Relaxed structures: Im-3m Nb(110) on F-43m BAs(110)

2 cells of Nb(110) on 1 of BAs(110), with [001] along [1-10]; the film is strained by +2.6% and +2.6% in the plane and −4.0% along its normal. The learned potential PET-MAD placed the film on the substrate, for up to three pairs of terminations. DFT then relaxed up to 6 Å on each side of the interface, with the rest of the substrate held and the rest of the film rigid, and the same atoms of each slab alone.

The interface (14 As, 14 B and 10 Nb atoms), relaxed in r2SCAN+rVV10:
38
Lattice="3.3803 0 0 0 4.7805 0 0 0 46.08" pbc="T T F"
As 3.377 1.116 6.579
B 1.687 2.119 7.106
As 1.69 3.611 8.42
B 3.379 4.776 8.405
As 0.003 1.188 10.106
B 1.693 2.383 10.123
B 0 0 11.798
As 1.69 3.585 11.798
As 0 1.195 13.488
B 1.69 2.39 13.488
B 0 0 15.178
As 1.69 3.585 15.178
As 0 1.195 16.869
B 1.69 2.39 16.869
B 0 0 18.559
As 1.69 3.585 18.559
As 0 1.195 20.249
B 1.69 2.39 20.249
B 0 0 21.939
As 1.69 3.585 21.939
As 0 1.195 23.629
B 1.69 2.39 23.629
As 1.689 3.59 25.308
B 3.38 4.779 25.323
As 3.38 1.196 27.028
B 1.689 2.386 26.975
As 1.69 3.521 28.717
B 3.38 0.138 28.797
Nb 1.69 1.184 30.532
Nb 0 3.582 30.754
Nb 0.002 1.199 32.87
Nb 1.692 3.584 32.954
Nb 1.694 1.214 35.115
Nb 0.003 3.605 35.115
Nb 0.001 1.216 37.387
Nb 1.691 3.606 37.387
Nb 1.684 1.218 39.532
Nb 3.374 3.608 39.532

The slab of F-43m BAs(110) alone (14 As and 14 B atoms), relaxed in r2SCAN+rVV10:
28
Lattice="3.3803 0 0 0 4.7805 0 0 0 35.84" pbc="T T F"
As 3.377 1.116 6.786
B 1.687 2.119 7.313
As 1.69 3.611 8.627
B 3.379 4.776 8.612
As 0.003 1.188 10.313
B 1.693 2.383 10.33
B 0 0 12.005
As 1.69 3.585 12.005
As 0 1.195 13.695
B 1.69 2.39 13.695
B 0 0 15.386
As 1.69 3.585 15.386
As 0 1.195 17.076
B 1.69 2.39 17.076
B 0 0 18.766
As 1.69 3.585 18.766
As 0 1.195 20.456
B 1.69 2.39 20.456
B 0 0 22.146
As 1.69 3.585 22.146
As 0 1.195 23.836
B 1.69 2.39 23.836
As 1.691 3.58 25.535
B 0.001 4.772 25.514
As 0.002 1.216 27.218
B 1.692 2.387 27.227
B 0.002 4.492 28.532
As 1.692 3.493 29.071

The strained slab of Im-3m Nb(110) alone (10 Nb atoms), relaxed in r2SCAN+rVV10:
10
Lattice="3.3803 0 0 0 4.7805 0 0 0 22.4" pbc="T T F"
Nb 1.69 1.146 6.819
Nb 0 3.54 6.82
Nb 0.005 1.147 8.965
Nb 1.695 3.538 8.966
Nb 1.701 1.146 11.201
Nb 0.011 3.537 11.201
Nb 0.008 1.148 13.473
Nb 1.698 3.538 13.473
Nb 1.691 1.15 15.617
Nb 0.001 3.54 15.617
